Computed properties of Ra3Sr3Te2O4 (P-1)

Ra3Sr3Te2O4 was modelled from RaSrS2 (R-3m; itself a constructed crystal) by replacing 66.7% of the S by O in an ordered pattern, then replacing S by Te.

Method
Structure relaxed by r2SCAN in our DFT code. Also run on that structure: the hybrid HSE06 (VASP). Relaxed separately: PBEsol (our DFT code).

Computing times, on virtual CPUs of a shared AMD EPYC server
Method | k-points | One run
r2SCAN (our DFT code) | 5×5×4 | 3.4 min on 2 CPUs
PBEsol (our DFT code) | 5×5×4 | 2.3 min on 2 CPUs
r2SCAN+rVV10 (VASP) | 5×5×4 | not given
mBEEF (VASP) | 5×5×4 | not given
HSE06 (VASP) | 3×3×2 | not given
LC-ωPBE (VASP) | 3×3×2 | not given
One run is the wall time to compute the 12-atom cell from scratch, at fixed geometry with those k-points, plus any analysis of its bands, orbitals and charges, which differs between methods.

An atom moved by 1.0 Å as the cell relaxed, so its bonds may not be those that it was built with. The cell's proportions changed by 42% as it relaxed. Spin-orbit coupling is left out of the properties listed below, though the crystal holds Ra and Te.

Structure
The crystal is triclinic (P-1). Its primitive cell in fractional coordinates:
a, b, c = 6.531, 8.351, 7.165 Å; α, β, γ = 84.32°, 99.48°, 105.28°
Te 0.1034 0.0326 0.6987
Te 0.5633 0.3007 0.3013
O 0.5173 0.6106 0.6798
O 0.0112 0.5052 0.7473
O 0.6555 0.8282 0.2527
O 0.1493 0.7227 0.3202
Sr 0.8333 0.6667 0.5
Sr 0.1924 0.4529 0.5127
Sr 0.4743 0.8804 0.4873
Ra 0.0065 0.9957 0.1763
Ra 0.3333 0.6667 0
Ra 0.6601 0.3376 0.8237

Properties
Property | Method and value
Band gap (eV) | r2SCAN gives 2.17, HSE06 gives 2.54, PBEsol gives 1.65
Formation energy (eV/atom) | r2SCAN gives −2.386, PBEsol gives −2.176
Volume per atom (Å³) | r2SCAN gives 30.93, PBEsol gives 29.78
Bulk modulus (GPa) | PBEsol gives 30

In r2SCAN the gap is direct; the valence edge is mainly Te p. LC-ωPBE typically makes a semiconductor's gap 4.5 eV too wide. The hybrid LC-ωPBE in the program VASP disagrees on the band gap, giving 7.18 eV.

Stability
At 0 K, r2SCAN finds no imaginary vibration at the zone centre.